Relaxed structures from a DFT study of these cases:
- a 2-atom Rh cluster on W(110)
- a single Rh adatom on W(110)
- a 3-atom Rh cluster on W(110)
- a 4-atom Rh cluster on W(110)
- a 5-atom Rh cluster on W(110)
- a 6-atom Rh cluster on W(110)

They can include metastable forms and reference structures, such as a clean host or a free molecule. Learned potentials proposed many of the starting structures, and made any amorphous part.

A slab (Rh6W96), relaxed in PBEsol with the first 48 atoms held:
102
Lattice="10.9275 -7.7269 0 7.285 10.3025 0 0 0 25.1433" pbc="T T F"
W 7.285 -5.151 1.995
W 10.017 -5.151 1.995
W 3.643 -2.575 1.995
W 6.375 -2.575 1.995
W 9.106 -2.575 1.995
W 11.838 -2.575 1.995
W 0 0 1.995
W 2.732 0 1.995
W 5.464 0 1.995
W 8.195 0 1.995
W 10.927 0 1.995
W 13.659 0 1.995
W 1.821 2.575 1.995
W 4.553 2.575 1.995
W 7.285 2.575 1.995
W 10.017 2.575 1.995
W 12.749 2.575 1.995
W 15.481 2.575 1.995
W 3.643 5.151 1.995
W 6.375 5.151 1.995
W 9.106 5.151 1.995
W 11.838 5.151 1.995
W 5.464 7.727 1.995
W 8.195 7.727 1.995
W 9.106 -6.439 4.227
W 5.464 -3.863 4.227
W 8.195 -3.863 4.227
W 10.927 -3.863 4.227
W 1.821 -1.288 4.227
W 4.553 -1.288 4.227
W 7.285 -1.288 4.227
W 10.017 -1.288 4.227
W 12.749 -1.288 4.227
W 0.911 1.288 4.227
W 3.643 1.288 4.227
W 6.375 1.288 4.227
W 9.106 1.288 4.227
W 11.838 1.288 4.227
W 14.57 1.288 4.227
W 2.732 3.863 4.227
W 5.464 3.863 4.227
W 8.195 3.863 4.227
W 10.927 3.863 4.227
W 13.659 3.863 4.227
W 4.553 6.439 4.227
W 7.285 6.44 4.227
W 10.017 6.44 4.227
W 6.375 9.015 4.227
W 9.14 -2.567 6.449
W 11.875 -2.562 6.448
W 2.694 -0.008 6.447
W 5.426 -0.014 6.448
W 8.161 -0.008 6.449
W 12.712 2.561 6.441
W 15.446 2.56 6.436
W 18.177 2.566 6.438
W 3.68 5.159 6.447
W 6.41 5.161 6.438
W 9.141 5.167 6.436
W 11.874 5.165 6.441
W 7.308 -5.152 6.484
W 10.03 -5.151 6.5
W 3.656 -2.578 6.46
W 6.396 -2.586 6.473
W 10.906 0.01 6.472
W 13.646 0.002 6.46
W 16.388 -0.001 6.453
W 1.824 2.578 6.507
W 4.55 2.574 6.506
W 7.272 2.576 6.499
W 9.994 2.577 6.484
W 8.198 7.728 6.454
W 4.536 -1.315 8.605
W 7.278 -1.299 8.599
W 10.024 -1.276 8.599
W 12.766 -1.26 8.605
W 14.522 1.263 8.595
W 17.26 1.274 8.597
W 13.607 3.798 8.645
W 10.98 3.929 8.647
W 4.595 6.445 8.601
W 7.327 6.453 8.597
W 10.065 6.464 8.595
W 9.064 9.009 8.601
W 11.689 -6.514 8.706
W 5.54 -3.875 8.675
W 8.316 -3.812 8.7
W 11.071 -3.789 8.7
W 3.486 1.211 8.705
W 6.231 1.214 8.7
W 8.986 1.236 8.699
W 11.763 1.299 8.674
W 16.283 3.778 8.682
W 2.888 3.941 8.705
W 5.613 3.938 8.706
W 8.303 3.95 8.682
Rh 9.971 -5.125 10.476
Rh 12.732 -5.139 10.472
Rh 7.331 2.548 10.475
Rh 4.569 2.563 10.472
Rh 10.101 2.579 10.476
Rh 14.489 5.143 10.476

A slab (Rh6W96), relaxed in RPBE with the first 48 atoms held:
102
Lattice="11.0765 -7.8323 0 7.3843 10.443 0 0 0 25.4863" pbc="T T F"
W 7.384 -5.222 2.023
W 10.153 -5.222 2.023
W 3.692 -2.61 2.023
W 6.462 -2.61 2.023
W 9.231 -2.61 2.023
W 12 -2.61 2.023
W 0 0 2.023
W 2.769 0 2.023
W 5.538 0 2.023
W 8.307 0 2.023
W 11.076 0 2.023
W 13.846 0 2.023
W 1.846 2.61 2.023
W 4.615 2.61 2.023
W 7.384 2.61 2.023
W 10.153 2.61 2.023
W 12.923 2.61 2.023
W 15.692 2.61 2.023
W 3.693 5.222 2.023
W 6.462 5.222 2.023
W 9.231 5.222 2.023
W 12 5.222 2.023
W 5.538 7.832 2.023
W 8.307 7.832 2.023
W 9.231 -6.527 4.284
W 5.538 -3.916 4.284
W 8.307 -3.916 4.284
W 11.076 -3.916 4.284
W 1.846 -1.306 4.284
W 4.615 -1.306 4.284
W 7.384 -1.306 4.284
W 10.153 -1.306 4.284
W 12.923 -1.306 4.284
W 0.923 1.306 4.284
W 3.692 1.306 4.284
W 6.462 1.306 4.284
W 9.231 1.306 4.284
W 12 1.306 4.284
W 14.769 1.306 4.284
W 2.769 3.916 4.284
W 5.538 3.916 4.284
W 8.307 3.916 4.284
W 11.076 3.916 4.284
W 13.846 3.916 4.284
W 4.615 6.527 4.284
W 7.384 6.527 4.284
W 10.153 6.527 4.284
W 6.462 9.138 4.284
W 7.401 -5.21 6.537
W 10.171 -5.214 6.522
W 3.699 -2.598 6.538
W 6.472 -2.593 6.519
W 9.241 -2.615 6.536
W 12.008 -2.615 6.543
W 2.754 0 6.549
W 5.524 0.007 6.539
W 8.292 -0.014 6.519
W 11.062 -0.013 6.53
W 13.826 -0.004 6.542
W 1.852 2.61 6.543
W 4.612 2.614 6.546
W 7.378 2.598 6.534
W 16.609 0.001 6.584
W 10.148 2.595 6.556
W 12.919 2.613 6.599
W 15.682 2.612 6.588
W 18.446 2.607 6.569
W 3.701 5.223 6.552
W 6.479 5.22 6.57
W 9.245 5.214 6.598
W 12.014 5.238 6.554
W 8.307 7.823 6.577
W 12.005 -6.517 8.73
W 8.351 -3.893 8.702
W 11.099 -3.925 8.715
W 5.614 -3.822 8.741
W 4.604 -1.273 8.715
W 7.373 -1.295 8.691
W 10.155 -1.337 8.712
W 12.918 -1.322 8.718
W 9.156 1.208 8.73
W 3.682 1.311 8.731
W 6.425 1.299 8.716
W 2.775 3.919 8.727
W 5.542 3.905 8.728
W 4.616 6.52 8.729
W 9.21 9.141 8.732
W 9.282 -6.474 8.78
W 11.953 1.229 8.82
W 14.684 1.271 8.835
W 17.492 1.296 8.811
W 8.264 3.851 8.818
W 13.908 3.993 8.825
W 7.434 6.497 8.815
W 10.203 6.594 8.83
W 11.108 3.922 8.859
Rh 15.705 2.668 10.648
Rh 10.067 2.426 10.662
Rh 12.789 2.69 10.738
Rh 9.405 5.09 10.702
Rh 12.132 5.398 10.679
Rh 11.084 3.898 12.486

A slab (Rh6W96), relaxed in PBEsol with the first 48 atoms held:
102
Lattice="10.9275 -7.7269 0 7.285 10.3025 0 0 0 25.1433" pbc="T T F"
W 7.285 -5.151 1.995
W 10.017 -5.151 1.995
W 3.643 -2.575 1.995
W 6.375 -2.575 1.995
W 9.106 -2.575 1.995
W 11.838 -2.575 1.995
W 0 0 1.995
W 2.732 0 1.995
W 5.464 0 1.995
W 8.195 0 1.995
W 10.927 0 1.995
W 13.659 0 1.995
W 1.821 2.575 1.995
W 4.553 2.575 1.995
W 7.285 2.575 1.995
W 10.017 2.575 1.995
W 12.749 2.575 1.995
W 15.481 2.575 1.995
W 3.643 5.151 1.995
W 6.375 5.151 1.995
W 9.106 5.151 1.995
W 11.838 5.151 1.995
W 5.464 7.727 1.995
W 8.195 7.727 1.995
W 9.106 -6.439 4.227
W 5.464 -3.863 4.227
W 8.195 -3.863 4.227
W 10.927 -3.863 4.227
W 1.821 -1.288 4.227
W 4.553 -1.288 4.227
W 7.285 -1.288 4.227
W 10.017 -1.288 4.227
W 12.749 -1.288 4.227
W 0.911 1.288 4.227
W 3.643 1.288 4.227
W 6.375 1.288 4.227
W 9.106 1.288 4.227
W 11.838 1.288 4.227
W 14.57 1.288 4.227
W 2.732 3.863 4.227
W 5.464 3.863 4.227
W 8.195 3.863 4.227
W 10.927 3.863 4.227
W 13.659 3.863 4.227
W 4.553 6.439 4.227
W 7.285 6.44 4.227
W 10.017 6.44 4.227
W 6.375 9.015 4.227
W 7.302 -5.139 6.444
W 10.033 -5.146 6.433
W 3.647 -2.563 6.446
W 6.384 -2.558 6.428
W 9.117 -2.58 6.445
W 5.449 0.008 6.448
W 8.18 -0.014 6.428
W 10.914 -0.014 6.438
W 7.278 2.565 6.443
W 11.846 -2.58 6.452
W 2.716 0 6.459
W 13.641 -0.005 6.451
W 16.386 0.001 6.494
W 1.827 2.575 6.451
W 4.551 2.58 6.455
W 10.011 2.561 6.464
W 12.745 2.577 6.508
W 15.471 2.576 6.5
W 18.198 2.571 6.478
W 9.119 5.145 6.509
W 3.652 5.153 6.461
W 6.391 5.151 6.48
W 11.852 5.167 6.463
W 8.194 7.718 6.488
W 10.952 -3.872 8.599
W 5.544 -3.762 8.616
W 8.241 -3.837 8.589
W 4.542 -1.252 8.601
W 7.276 -1.276 8.577
W 10.019 -1.323 8.597
W 12.745 -1.308 8.602
W 9.026 1.183 8.606
W 0.921 1.298 8.615
W 3.632 1.294 8.613
W 6.336 1.281 8.602
W 2.739 3.867 8.61
W 5.465 3.853 8.613
W 4.558 6.431 8.616
W 9.084 9.022 8.618
W 9.167 -6.382 8.66
W 11.782 1.204 8.696
W 14.479 1.245 8.711
W 17.253 1.286 8.693
W 8.149 3.791 8.695
W 10.957 3.867 8.731
W 13.729 3.951 8.701
W 7.341 6.408 8.703
W 10.073 6.514 8.706
Rh 9.925 2.39 10.501
Rh 15.414 2.666 10.477
Rh 9.31 5.007 10.537
Rh 11.986 5.316 10.517
Rh 12.592 2.674 10.576
Rh 10.942 3.844 12.265
